Relaxed structures from a DFT study of Hf on Mo's site beside an adatom of H in free-standing monolayer 2H-MoS2

They can include metastable forms and reference structures, such as a clean host or a free molecule. Learned potentials proposed many of the starting structures, and made any amorphous part.

A slab (HHfMo35S72, charge -1), relaxed in r2SCAN+rVV10:
109
Lattice="19.0338 0 0 -9.5169 16.4837 0 0 0 19" pbc="T T F"
S 0.005 1.92 7.719
S 7.857 15.52 7.719
S 3.179 1.83 7.785
S 6.349 1.83 7.765
S 9.519 1.829 7.755
S 12.689 1.829 7.753
S 15.863 1.83 7.763
S -1.591 4.605 7.751
S 1.598 4.603 7.759
S 4.762 4.579 7.762
S 7.934 4.577 7.756
S 11.106 4.577 7.753
S 14.278 4.581 7.753
S -3.171 7.336 7.751
S 0 7.337 7.752
S 3.173 7.335 7.753
S 6.345 7.326 7.755
S 9.52 7.324 7.756
S 12.692 7.326 7.755
S -4.752 10.071 7.758
S -1.587 10.079 7.754
S 1.582 10.076 7.752
S 4.751 10.068 7.752
S 7.932 10.069 7.761
S 11.107 10.07 7.764
S -6.337 12.805 7.775
S -3.175 12.822 7.766
S -0.005 12.819 7.754
S 3.162 12.815 7.752
S 6.329 12.799 7.759
S 9.521 12.815 7.784
S -7.843 15.517 7.763
S -4.741 15.569 7.776
S -1.581 15.564 7.758
S 1.578 15.562 7.751
S 4.734 15.559 7.751
Mo 3.224 0.01 9.35
Hf 19.028 0.004 9.293
Mo 7.938 2.748 9.313
Mo 11.105 2.746 9.308
Mo 14.273 2.748 9.308
Mo -1.601 2.788 9.311
Mo 1.611 2.788 9.321
Mo 4.77 2.753 9.325
Mo -3.174 5.512 9.308
Mo 0.001 5.515 9.311
Mo 3.179 5.514 9.314
Mo 6.349 5.497 9.312
Mo 9.521 5.492 9.309
Mo 12.692 5.494 9.308
Mo -4.754 8.242 9.311
Mo 1.585 8.25 9.31
Mo 4.756 8.243 9.31
Mo 7.931 8.236 9.312
Mo 11.106 8.235 9.313
Mo -1.585 8.25 9.31
Mo -6.33 10.971 9.323
Mo -3.168 10.987 9.317
Mo -0.001 10.99 9.311
Mo 3.165 10.986 9.309
Mo 6.331 10.974 9.313
Mo 9.518 10.976 9.324
Mo -4.749 13.732 9.331
Mo -1.582 13.734 9.316
Mo 1.579 13.732 9.31
Mo 4.741 13.726 9.311
Mo 7.909 13.694 9.321
Mo 11.118 13.685 9.349
Mo -3.15 16.481 9.323
Mo 0.003 16.48 9.311
Mo 3.157 16.476 9.308
Mo 6.302 16.476 9.311
S 6.361 1.836 10.875
S 9.524 1.83 10.866
S 12.689 1.829 10.862
S 15.858 1.833 10.858
S 0.001 1.933 10.903
S 3.186 1.859 10.884
S -1.594 4.608 10.868
S 1.595 4.613 10.872
S 4.765 4.592 10.871
S 7.937 4.58 10.867
S 11.107 4.576 10.863
S 14.277 4.581 10.862
S -3.17 7.333 10.868
S 0 7.339 10.867
S 3.172 7.339 10.869
S 6.345 7.326 10.866
S 9.519 7.32 10.866
S 12.694 7.32 10.866
S -4.745 10.06 10.875
S -1.582 10.074 10.87
S 1.583 10.076 10.867
S 4.748 10.068 10.869
S 7.923 10.061 10.87
S 11.108 10.057 10.875
S -6.318 12.777 10.892
S -3.161 12.814 10.878
S 0.001 12.817 10.87
S 3.161 12.814 10.867
S 6.319 12.796 10.871
S 9.499 12.794 10.884
S 7.844 15.517 10.904
S -4.706 15.567 10.893
S -1.568 15.563 10.875
S 1.582 15.562 10.868
S 4.73 15.561 10.867
S -7.75 15.462 11.029
H -8.968 16.157 11.281

A slab (HHfMo35S72, charge -1), relaxed in r2SCAN+rVV10:
109
Lattice="19.0338 0 0 -9.5169 16.4837 0 0 0 19" pbc="T T F"
S 3.169 1.835 7.349
S 6.342 1.832 7.34
S 9.509 1.833 7.342
S 12.676 1.832 7.349
S -0.005 1.937 7.298
S -1.602 4.612 7.341
S 1.588 4.615 7.335
S 4.752 4.584 7.34
S 7.923 4.58 7.341
S 11.094 4.58 7.344
S 14.264 4.585 7.346
S -3.179 7.338 7.338
S -0.007 7.342 7.337
S 3.165 7.339 7.336
S 6.337 7.327 7.342
S 9.508 7.326 7.344
S 12.682 7.328 7.343
S -4.756 10.069 7.338
S -1.589 10.077 7.336
S 1.577 10.078 7.336
S 4.743 10.068 7.34
S 7.92 10.069 7.349
S 11.098 10.069 7.346
S -6.328 12.799 7.341
S -3.167 12.815 7.336
S -0.005 12.819 7.336
S 3.156 12.817 7.341
S 6.315 12.793 7.339
S -7.847 15.519 7.298
S -4.731 15.56 7.335
S -1.583 15.564 7.336
S 1.569 15.566 7.34
S 4.715 15.565 7.339
S 15.846 1.844 7.357
S 9.516 12.809 7.357
S 7.854 15.529 7.36
Hf 0.054 0.037 8.886
Mo 15.769 0.012 8.909
Mo 7.924 2.748 8.896
Mo 11.09 2.749 8.9
Mo -1.614 2.797 8.901
Mo 1.599 2.801 8.895
Mo 4.757 2.752 8.894
Mo 14.259 2.757 8.905
Mo -3.184 5.518 8.899
Mo -0.005 5.521 8.896
Mo 3.169 5.518 8.894
Mo 6.337 5.497 8.896
Mo 9.508 5.495 8.898
Mo 12.678 5.499 8.899
Mo -4.762 8.245 8.897
Mo 4.747 8.243 8.897
Mo 7.921 8.238 8.9
Mo 11.097 8.239 8.899
Mo -1.592 8.253 8.895
Mo 1.579 8.253 8.895
Mo -6.335 10.976 8.898
Mo -3.17 10.987 8.895
Mo -0.006 10.991 8.894
Mo 3.158 10.986 8.897
Mo 6.318 10.973 8.904
Mo 9.512 10.979 8.905
Mo -7.906 13.696 8.901
Mo -4.743 13.727 8.896
Mo -1.585 13.733 8.895
Mo 1.572 13.734 8.897
Mo 4.734 13.728 8.899
Mo 7.89 13.659 8.909
Mo -6.297 16.476 8.895
Mo -3.159 16.478 8.894
Mo -0.009 16.482 8.897
Mo 3.14 16.478 8.904
S 3.171 1.836 10.441
S 6.34 1.831 10.449
S 4.751 4.584 10.449
S 7.857 15.53 10.402
S 9.505 1.832 10.453
S 12.67 1.835 10.457
S -0.001 1.939 10.491
S 15.847 1.856 10.454
S -1.599 4.617 10.456
S 1.59 4.615 10.454
S 7.921 4.579 10.452
S 11.092 4.581 10.454
S 14.264 4.592 10.455
S -3.177 7.341 10.456
S -0.006 7.343 10.453
S 3.163 7.337 10.454
S 6.334 7.324 10.453
S 9.509 7.324 10.454
S 12.684 7.329 10.454
S -4.753 10.07 10.455
S -1.588 10.078 10.453
S 1.575 10.077 10.454
S 4.736 10.063 10.458
S 7.919 10.063 10.457
S 11.104 10.065 10.455
S -6.323 12.799 10.455
S -3.165 12.815 10.453
S -0.008 12.818 10.454
S 3.152 12.814 10.454
S 6.304 12.785 10.467
S 9.526 12.804 10.454
S -7.843 15.522 10.49
S -4.73 15.561 10.454
S -1.586 15.563 10.454
S 1.561 15.562 10.458
S 4.702 15.558 10.467
H 7.537 15.346 11.702

A slab (HHfMo35S72, charge -1), relaxed in HSE06:
109
Lattice="18.902 0 0 -9.451 16.3696 0 0 0 19" pbc="T T F"
S 0 1.933 7.304
S 1.584 4.583 7.346
S -3.151 7.286 7.349
S 0 7.289 7.348
S 3.15 7.286 7.347
S -4.716 9.997 7.349
S -1.571 10.006 7.348
S 1.573 10.006 7.348
S -3.138 12.724 7.348
S 0.001 12.728 7.348
S -7.776 15.403 7.304
S -4.69 15.45 7.346
S -1.565 15.454 7.347
S 3.155 1.821 7.361
S 6.305 1.817 7.351
S 9.45 1.818 7.353
S 12.593 1.818 7.36
S 15.742 1.831 7.371
S 7.875 4.546 7.352
S 11.023 4.547 7.355
S -1.585 4.581 7.353
S 4.727 4.551 7.351
S 14.171 4.553 7.357
S 6.3 7.274 7.353
S 9.449 7.273 7.355
S 12.601 7.275 7.354
S 4.716 9.995 7.351
S 7.871 9.997 7.361
S 11.029 9.996 7.358
S -6.277 12.706 7.353
S 3.141 12.726 7.353
S 6.277 12.701 7.352
S 9.456 12.717 7.37
S 7.796 15.414 7.366
S 1.564 15.456 7.351
S 4.687 15.455 7.352
Hf 0.06 0.034 8.887
Mo 15.663 0.01 8.913
Mo 4.732 2.732 8.897
Mo 7.876 2.728 8.899
Mo 11.019 2.729 8.903
Mo 14.165 2.737 8.908
Mo -1.599 2.779 8.905
Mo 1.597 2.783 8.898
Mo -3.156 5.48 8.902
Mo 0.001 5.482 8.899
Mo 3.155 5.478 8.897
Mo 6.301 5.457 8.899
Mo 9.449 5.455 8.901
Mo 12.597 5.459 8.902
Mo -4.722 8.186 8.9
Mo -1.574 8.194 8.898
Mo 1.575 8.194 8.898
Mo 4.721 8.184 8.9
Mo 7.873 8.178 8.903
Mo 11.026 8.179 8.902
Mo -6.283 10.896 8.902
Mo -3.142 10.909 8.898
Mo 0.001 10.913 8.898
Mo 3.143 10.907 8.9
Mo 6.28 10.893 8.908
Mo 9.453 10.898 8.908
Mo -7.844 13.594 8.905
Mo -4.703 13.63 8.899
Mo -1.567 13.636 8.898
Mo 1.567 13.637 8.9
Mo 4.707 13.63 8.903
Mo 7.841 13.559 8.914
Mo -6.242 16.36 8.898
Mo -3.129 16.362 8.897
Mo -0.003 16.366 8.9
Mo 3.123 16.362 8.907
S 3.156 1.822 10.434
S 6.304 1.817 10.444
S 9.446 1.817 10.448
S 15.742 1.844 10.448
S 7.873 4.545 10.447
S 11.022 4.548 10.449
S 1.586 4.583 10.449
S 4.726 4.551 10.444
S 0.001 7.29 10.449
S 3.148 7.285 10.449
S 6.297 7.271 10.448
S 9.45 7.271 10.449
S 12.602 7.276 10.449
S -1.571 10.006 10.448
S 1.57 10.005 10.449
S -3.137 12.724 10.449
S -0.001 12.727 10.449
S 3.135 12.723 10.45
S 9.469 12.71 10.449
S 7.801 15.417 10.402
S -4.688 15.451 10.45
S -1.568 15.453 10.449
S 12.587 1.82 10.452
S 0.005 1.933 10.49
S -1.582 4.585 10.451
S 14.171 4.56 10.45
S -3.149 7.289 10.451
S -4.713 9.998 10.451
S 4.709 9.99 10.453
S 7.87 9.99 10.452
S 11.035 9.992 10.45
S -6.271 12.706 10.451
S 6.264 12.692 10.463
S -7.774 15.407 10.49
S 4.672 15.448 10.463
S 1.555 15.452 10.453
H 7.48 15.232 11.696

A slab (HHfMo35S72, charge -1), relaxed in HSE06:
109
Lattice="18.902 0 0 -9.451 16.3696 0 0 0 19" pbc="T T F"
S 0.005 1.918 7.719
S 7.792 15.406 7.72
S 3.157 1.819 7.793
S 6.305 1.818 7.771
S 9.452 1.817 7.761
S 12.599 1.816 7.759
S 15.752 1.818 7.771
S 4.729 4.549 7.768
S 7.878 4.546 7.762
S 11.028 4.546 7.758
S -1.581 4.575 7.757
S 1.587 4.574 7.765
S 14.177 4.55 7.759
S -3.15 7.286 7.757
S -0.001 7.288 7.758
S 3.15 7.285 7.759
S 6.3 7.275 7.762
S 9.453 7.274 7.762
S 12.603 7.275 7.761
S -4.72 10.002 7.765
S -1.578 10.01 7.761
S 1.569 10.007 7.758
S 4.717 9.999 7.759
S 7.876 9.999 7.768
S 11.03 10 7.771
S -6.294 12.716 7.784
S -3.155 12.734 7.775
S -0.007 12.731 7.761
S 3.139 12.726 7.758
S 6.283 12.708 7.765
S 9.454 12.725 7.793
S -7.78 15.404 7.765
S -4.709 15.462 7.784
S -1.571 15.456 7.765
S 1.565 15.454 7.757
S 4.698 15.451 7.757
Hf 18.895 0.004 9.289
Mo 4.738 2.736 9.323
Mo 7.882 2.729 9.311
Mo 11.026 2.727 9.306
Mo 14.172 2.73 9.306
Mo -1.594 2.772 9.309
Mo 1.603 2.773 9.32
Mo -3.153 5.476 9.306
Mo 0 5.478 9.309
Mo 3.156 5.478 9.312
Mo 6.305 5.459 9.31
Mo 9.454 5.455 9.307
Mo 12.602 5.456 9.305
Mo -4.722 8.185 9.309
Mo -1.576 8.194 9.308
Mo 1.573 8.194 9.308
Mo 4.722 8.186 9.308
Mo 7.875 8.179 9.31
Mo 11.028 8.178 9.311
Mo -6.287 10.894 9.323
Mo -3.147 10.911 9.316
Mo -0.003 10.914 9.309
Mo 3.141 10.91 9.308
Mo 6.285 10.897 9.312
Mo 9.45 10.898 9.323
Mo -4.718 13.637 9.332
Mo -1.572 13.639 9.316
Mo 1.567 13.637 9.308
Mo 4.707 13.63 9.309
Mo 7.851 13.595 9.32
Mo 11.041 13.587 9.35
Mo -3.128 16.367 9.323
Mo 0.002 16.366 9.309
Mo 3.132 16.362 9.306
Mo 6.253 16.363 9.309
Mo 3.205 0.013 9.35
S 15.746 1.822 10.846
S 6.317 1.824 10.866
S 9.457 1.818 10.856
S 12.599 1.817 10.852
S 0 1.928 10.898
S 3.165 1.851 10.874
S 7.881 4.549 10.856
S 11.029 4.545 10.853
S 14.177 4.55 10.852
S -1.585 4.578 10.857
S 1.584 4.584 10.862
S 4.732 4.562 10.861
S -3.149 7.283 10.857
S -0.001 7.289 10.857
S 3.149 7.289 10.859
S 6.3 7.276 10.856
S 9.452 7.269 10.856
S 12.605 7.27 10.855
S -4.713 9.99 10.865
S -1.572 10.005 10.86
S 1.57 10.006 10.857
S 4.713 9.997 10.859
S 7.866 9.99 10.861
S 11.03 9.986 10.866
S -6.275 12.685 10.885
S -3.14 12.725 10.87
S 0 12.728 10.86
S 3.137 12.726 10.857
S 6.273 12.705 10.862
S 9.43 12.703 10.874
S 7.782 15.405 10.898
S -4.672 15.461 10.885
S -1.557 15.456 10.866
S 1.569 15.455 10.858
S 4.694 15.453 10.858
S -7.686 15.35 11.026
H -8.893 16.045 11.281

A slab (HHfMo35S72, charge -2, net moment 1 μB), relaxed in r2SCAN+rVV10:
109
Lattice="19.0338 0 0 -9.5169 16.4837 0 0 0 19" pbc="T T F"
S 15.857 1.869 7.344
S 4.702 15.536 7.329
S 3.165 1.826 7.404
S 6.338 1.826 7.38
S 9.508 1.828 7.365
S 12.681 1.831 7.357
S 0.003 1.896 7.373
S -1.586 4.607 7.376
S 1.591 4.602 7.384
S 4.753 4.578 7.385
S 7.924 4.578 7.375
S 11.099 4.583 7.365
S 14.274 4.598 7.362
S -3.168 7.34 7.37
S 0.003 7.34 7.377
S 3.171 7.336 7.382
S 6.34 7.327 7.383
S 9.513 7.328 7.378
S 12.69 7.332 7.371
S -4.75 10.072 7.374
S -1.581 10.076 7.374
S 1.586 10.075 7.379
S 4.755 10.073 7.389
S 7.926 10.074 7.394
S 11.105 10.074 7.385
S -6.33 12.804 7.389
S -3.165 12.813 7.376
S -0.001 12.812 7.371
S 3.17 12.809 7.381
S 6.347 12.805 7.411
S 9.511 12.824 7.426
S -7.871 15.528 7.387
S 7.868 15.517 7.419
S -4.739 15.556 7.383
S -1.587 15.557 7.369
S 1.563 15.553 7.355
Mo 15.758 0.033 8.85
Mo 4.76 2.747 8.941
Mo 7.93 2.743 8.926
Mo 11.098 2.746 8.913
Mo -1.607 2.791 8.938
Mo 14.27 2.762 8.908
Mo -3.176 5.517 8.926
Mo 0 5.52 8.937
Mo 3.173 5.514 8.94
Mo 6.342 5.494 8.935
Mo 9.515 5.492 8.926
Mo 12.688 5.499 8.92
Mo -4.753 8.244 8.928
Mo 4.754 8.243 8.941
Mo 7.928 8.236 8.939
Mo 11.106 8.237 8.931
Mo -1.584 8.252 8.932
Mo 1.584 8.252 8.938
Mo -6.326 10.974 8.94
Mo -3.163 10.985 8.933
Mo 0 10.989 8.933
Mo 3.163 10.985 8.941
Mo -4.737 13.722 8.942
Mo -1.579 13.728 8.93
Mo 1.577 13.731 8.926
Mo 4.745 13.727 8.94
Mo -3.155 16.472 8.934
Mo -0.004 16.476 8.92
Mo 3.141 16.469 8.904
Hf 0.005 0.003 9.004
Mo 1.6 2.794 8.952
Mo 6.331 10.975 8.956
Mo 9.521 10.971 8.95
Mo -7.896 13.691 8.966
Mo 7.915 13.684 9.005
Mo -6.293 16.472 8.955
S 3.176 1.835 10.495
S 6.352 1.827 10.487
S 9.52 1.828 10.474
S 12.685 1.827 10.457
S 15.852 1.827 10.456
S -1.6 4.612 10.49
S 1.59 4.616 10.502
S 4.758 4.581 10.492
S 7.933 4.574 10.482
S 11.104 4.573 10.474
S 14.272 4.582 10.474
S -3.172 7.335 10.487
S -0.003 7.342 10.494
S 3.169 7.336 10.497
S 6.343 7.32 10.493
S 9.52 7.317 10.486
S 12.693 7.321 10.482
S -4.744 10.063 10.492
S -1.582 10.075 10.491
S 1.579 10.077 10.497
S 4.743 10.064 10.504
S 7.929 10.057 10.504
S 11.117 10.056 10.494
S -6.309 12.789 10.508
S -3.154 12.811 10.493
S 0.001 12.818 10.488
S 3.157 12.821 10.492
S 6.302 12.789 10.524
S 9.539 12.778 10.514
S -4.717 15.555 10.502
S -1.573 15.56 10.486
S 1.577 15.565 10.477
S 4.733 15.582 10.462
S -0.004 1.943 10.555
S -7.824 15.515 10.561
S 7.959 15.445 10.762
H 8.836 14.891 11.671

A slab (HHfMo35S72, charge -2, net moment 1 μB), relaxed in r2SCAN+rVV10:
109
Lattice="19.0338 0 0 -9.5169 16.4837 0 0 0 19" pbc="T T F"
S 3.169 1.828 7.423
S 6.344 1.823 7.408
S 9.517 1.823 7.404
S 12.689 1.823 7.408
S 15.864 1.828 7.422
S 0 1.915 7.381
S -1.59 4.608 7.403
S 1.59 4.608 7.403
S 4.752 4.578 7.403
S 7.927 4.572 7.396
S 11.107 4.572 7.396
S 14.281 4.578 7.403
S -3.167 7.339 7.402
S 0 7.342 7.405
S 3.167 7.339 7.402
S 6.332 7.32 7.394
S 9.517 7.321 7.39
S 12.702 7.32 7.394
S -4.749 10.077 7.412
S -1.583 10.079 7.41
S 1.583 10.079 7.41
S 4.749 10.077 7.412
S 7.904 10.06 7.378
S 11.13 10.06 7.377
S -6.335 12.812 7.439
S -3.166 12.816 7.419
S 0 12.816 7.413
S 3.166 12.816 7.419
S 6.335 12.812 7.439
S -7.855 15.513 7.406
S 7.855 15.513 7.406
S -4.732 15.553 7.418
S -1.579 15.557 7.41
S 1.579 15.557 7.41
S 4.732 15.553 7.418
S 9.517 12.834 7.487
Mo 9.517 5.49 8.946
Mo 7.921 8.232 8.942
Mo 11.113 8.232 8.942
Mo 9.517 10.929 8.897
Hf 0 0.006 8.986
Mo 7.932 2.744 8.956
Mo 11.102 2.744 8.956
Mo -1.603 2.797 8.967
Mo 1.602 2.797 8.967
Mo 4.762 2.75 8.962
Mo 14.272 2.75 8.961
Mo -3.173 5.515 8.959
Mo 0 5.52 8.962
Mo 3.173 5.515 8.959
Mo 6.342 5.493 8.952
Mo 12.692 5.493 8.951
Mo -4.753 8.242 8.959
Mo 4.753 8.242 8.959
Mo -1.584 8.251 8.964
Mo 1.584 8.251 8.964
Mo -6.331 10.978 8.975
Mo -3.163 10.984 8.972
Mo 0 10.988 8.97
Mo 3.163 10.984 8.972
Mo 6.331 10.978 8.975
Mo -7.894 13.713 9.026
Mo -4.738 13.725 8.986
Mo -1.578 13.73 8.972
Mo 1.578 13.73 8.972
Mo 4.738 13.725 8.985
Mo 7.894 13.713 9.026
Mo -6.29 16.481 8.978
Mo -3.153 16.474 8.969
Mo 0 16.477 8.965
Mo 3.153 16.474 8.969
Mo 6.29 16.481 8.978
S 3.177 1.845 10.515
S 6.35 1.834 10.515
S 9.517 1.833 10.513
S 12.684 1.834 10.515
S 15.857 1.845 10.514
S -1.593 4.614 10.521
S 1.593 4.614 10.522
S 4.759 4.585 10.511
S 7.932 4.58 10.505
S 11.102 4.58 10.505
S 14.274 4.585 10.511
S -3.172 7.335 10.518
S 0 7.339 10.521
S 3.172 7.335 10.519
S 6.346 7.322 10.507
S 9.517 7.323 10.493
S 12.688 7.322 10.507
S -4.75 10.06 10.525
S -1.582 10.071 10.528
S 1.582 10.071 10.528
S 4.75 10.061 10.525
S 7.941 10.062 10.498
S 11.093 10.062 10.499
S -3.154 12.81 10.535
S 0 12.815 10.53
S 3.154 12.81 10.534
S -4.721 15.565 10.538
S -1.575 15.563 10.527
S 1.575 15.563 10.527
S 4.721 15.565 10.537
S 0 1.934 10.566
S -6.305 12.787 10.553
S 6.305 12.787 10.553
S -7.836 15.555 10.583
S 7.836 15.555 10.583
S 9.516 12.94 10.706
H 9.515 13.981 11.623

A slab (HHfMo35S72, charge -2, net moment 1 μB), relaxed in r2SCAN+rVV10:
109
Lattice="19.0338 0 0 -9.5169 16.4837 0 0 0 19" pbc="T T F"
S 0.001 1.934 7.305
S 1.593 4.611 7.346
S -0.001 7.338 7.349
S 3.172 7.335 7.349
S -1.584 10.074 7.349
S 1.581 10.074 7.349
S -3.162 12.812 7.349
S -0.001 12.815 7.349
S 6.319 12.788 7.347
S -7.84 15.515 7.306
S -4.726 15.556 7.346
S -1.578 15.562 7.348
S 4.719 15.56 7.347
S 3.175 1.832 7.359
S 6.345 1.829 7.352
S 9.514 1.83 7.354
S 12.682 1.832 7.36
S 15.851 1.848 7.362
S -1.595 4.611 7.352
S 4.757 4.579 7.352
S 7.929 4.577 7.354
S 11.099 4.578 7.356
S 14.27 4.584 7.357
S -3.175 7.336 7.35
S 6.342 7.323 7.354
S 9.515 7.321 7.356
S 12.689 7.325 7.355
S -4.75 10.065 7.35
S 4.749 10.062 7.353
S 7.929 10.065 7.36
S 11.106 10.065 7.357
S -6.32 12.796 7.352
S 3.161 12.813 7.352
S 9.527 12.802 7.362
S 7.857 15.524 7.369
S 1.573 15.564 7.352
Hf 0.061 0.034 8.889
Mo 15.769 0.021 8.912
Mo 4.76 2.747 8.905
Mo 7.929 2.745 8.906
Mo 11.096 2.747 8.91
Mo -1.61 2.794 8.908
Mo 1.606 2.797 8.904
Mo 14.268 2.756 8.913
Mo -3.177 5.515 8.908
Mo 0.001 5.517 8.905
Mo 3.174 5.512 8.905
Mo 6.342 5.493 8.906
Mo 9.513 5.491 8.908
Mo 12.685 5.497 8.909
Mo -4.756 8.242 8.908
Mo -1.586 8.248 8.906
Mo 1.584 8.247 8.905
Mo 4.754 8.237 8.907
Mo 7.927 8.234 8.91
Mo 11.104 8.235 8.909
Mo -6.328 10.974 8.908
Mo -3.166 10.985 8.906
Mo -0.002 10.987 8.905
Mo 3.163 10.984 8.906
Mo 6.327 10.97 8.912
Mo 9.521 10.977 8.913
Mo 7.903 13.645 8.912
Mo -7.902 13.691 8.909
Mo -4.737 13.724 8.906
Mo -1.582 13.731 8.905
Mo 1.578 13.729 8.906
Mo 4.739 13.724 8.906
Mo -6.291 16.474 8.904
Mo -3.155 16.475 8.905
Mo -0.005 16.481 8.907
Mo 3.148 16.476 8.912
S 3.175 1.832 10.449
S 7.86 15.526 10.393
S 6.344 1.828 10.458
S 9.511 1.829 10.461
S 12.678 1.833 10.463
S 0.004 1.932 10.496
S 15.853 1.856 10.461
S -1.592 4.613 10.463
S 1.594 4.611 10.463
S 4.756 4.578 10.458
S 7.927 4.576 10.46
S 11.098 4.579 10.462
S 14.271 4.589 10.462
S -3.173 7.337 10.464
S 0 7.338 10.462
S 3.17 7.333 10.462
S 6.34 7.321 10.461
S 9.515 7.32 10.462
S 12.69 7.326 10.462
S -4.748 10.066 10.464
S -1.583 10.074 10.461
S 1.58 10.073 10.461
S 4.743 10.059 10.463
S 7.928 10.061 10.463
S 11.11 10.063 10.463
S -6.317 12.797 10.463
S -3.161 12.813 10.462
S -0.002 12.814 10.461
S 3.159 12.812 10.46
S 6.31 12.783 10.471
S 9.535 12.799 10.461
S -7.841 15.519 10.496
S -4.726 15.557 10.463
S -1.58 15.561 10.462
S 1.567 15.561 10.463
S 4.71 15.555 10.471
H 7.547 15.345 11.695

A slab (HHfMo35S72, net moment 1 μB), relaxed in r2SCAN+rVV10:
109
Lattice="19.0338 0 0 -9.5169 16.4837 0 0 0 19" pbc="T T F"
S 6.351 1.831 7.943
S 9.511 1.833 7.943
S 12.667 1.838 7.943
S 0.015 1.947 7.905
S 15.804 1.865 7.925
S -1.599 4.613 7.94
S 1.6 4.62 7.942
S 4.762 4.584 7.945
S 7.929 4.581 7.943
S 11.094 4.584 7.943
S 14.259 4.596 7.943
S -3.173 7.335 7.941
S 0 7.338 7.942
S 3.175 7.338 7.939
S 6.344 7.326 7.943
S 9.513 7.327 7.943
S 12.685 7.331 7.942
S -4.745 10.063 7.941
S -1.579 10.072 7.941
S 1.585 10.074 7.941
S 4.748 10.064 7.94
S 7.93 10.068 7.944
S 11.106 10.068 7.943
S -6.304 12.785 7.942
S -3.151 12.809 7.939
S 0.005 12.816 7.941
S 3.161 12.815 7.941
S 6.309 12.785 7.94
S -7.831 15.508 7.924
S 7.84 15.495 7.911
S -4.712 15.556 7.943
S -1.57 15.562 7.94
S 1.578 15.566 7.941
S 4.723 15.564 7.939
S 3.181 1.835 7.952
S 9.519 12.817 7.957
Hf 0.009 0.006 9.5
Mo 9.519 0 9.5
Mo 12.669 0.001 9.5
H 17.333 0.98 9.499
Mo 4.766 2.749 9.5
Mo -1.608 2.803 9.5
Mo 1.62 2.806 9.5
Mo 7.93 2.75 9.5
Mo 11.089 2.753 9.5
Mo 14.241 2.768 9.5
Mo -3.183 5.512 9.5
Mo -0.003 5.515 9.5
Mo 3.181 5.518 9.5
Mo 6.346 5.498 9.5
Mo 9.512 5.498 9.5
Mo 12.677 5.504 9.5
Mo -4.757 8.24 9.5
Mo -1.585 8.247 9.5
Mo 1.588 8.248 9.5
Mo 4.756 8.242 9.5
Mo 7.928 8.24 9.5
Mo 11.101 8.242 9.5
Mo -6.328 10.966 9.5
Mo -3.16 10.982 9.5
Mo 0.004 10.988 9.5
Mo 3.167 10.985 9.5
Mo 6.329 10.968 9.5
Mo 9.52 10.984 9.5
Mo -7.872 13.695 9.5
Mo -4.726 13.719 9.5
Mo -1.573 13.731 9.5
Mo 1.582 13.734 9.5
Mo 4.738 13.729 9.5
Mo 7.882 13.677 9.5
Mo -6.288 16.467 9.5
Mo -3.144 16.48 9.5
Mo 6.286 16.475 9.5
S 3.181 1.835 11.048
S 9.519 12.817 11.043
S 6.352 1.831 11.056
S 9.51 1.833 11.057
S 12.666 1.838 11.057
S 0.015 1.947 11.095
S 15.804 1.866 11.075
S -1.599 4.613 11.06
S 1.6 4.62 11.058
S 4.762 4.584 11.055
S 7.929 4.581 11.056
S 11.093 4.584 11.057
S 14.259 4.596 11.057
S -3.173 7.335 11.059
S 0 7.338 11.058
S 3.175 7.338 11.06
S 6.344 7.326 11.057
S 9.513 7.327 11.056
S 12.685 7.331 11.057
S -4.745 10.063 11.058
S -1.579 10.072 11.059
S 1.585 10.074 11.058
S 4.748 10.064 11.06
S 7.93 10.068 11.055
S 11.106 10.068 11.057
S -6.304 12.784 11.058
S -3.15 12.81 11.06
S 0.005 12.816 11.059
S 3.161 12.815 11.058
S 6.309 12.785 11.06
S -7.831 15.508 11.076
S 7.84 15.495 11.09
S -4.712 15.556 11.056
S -1.571 15.562 11.059
S 1.578 15.566 11.059
S 4.723 15.564 11.061
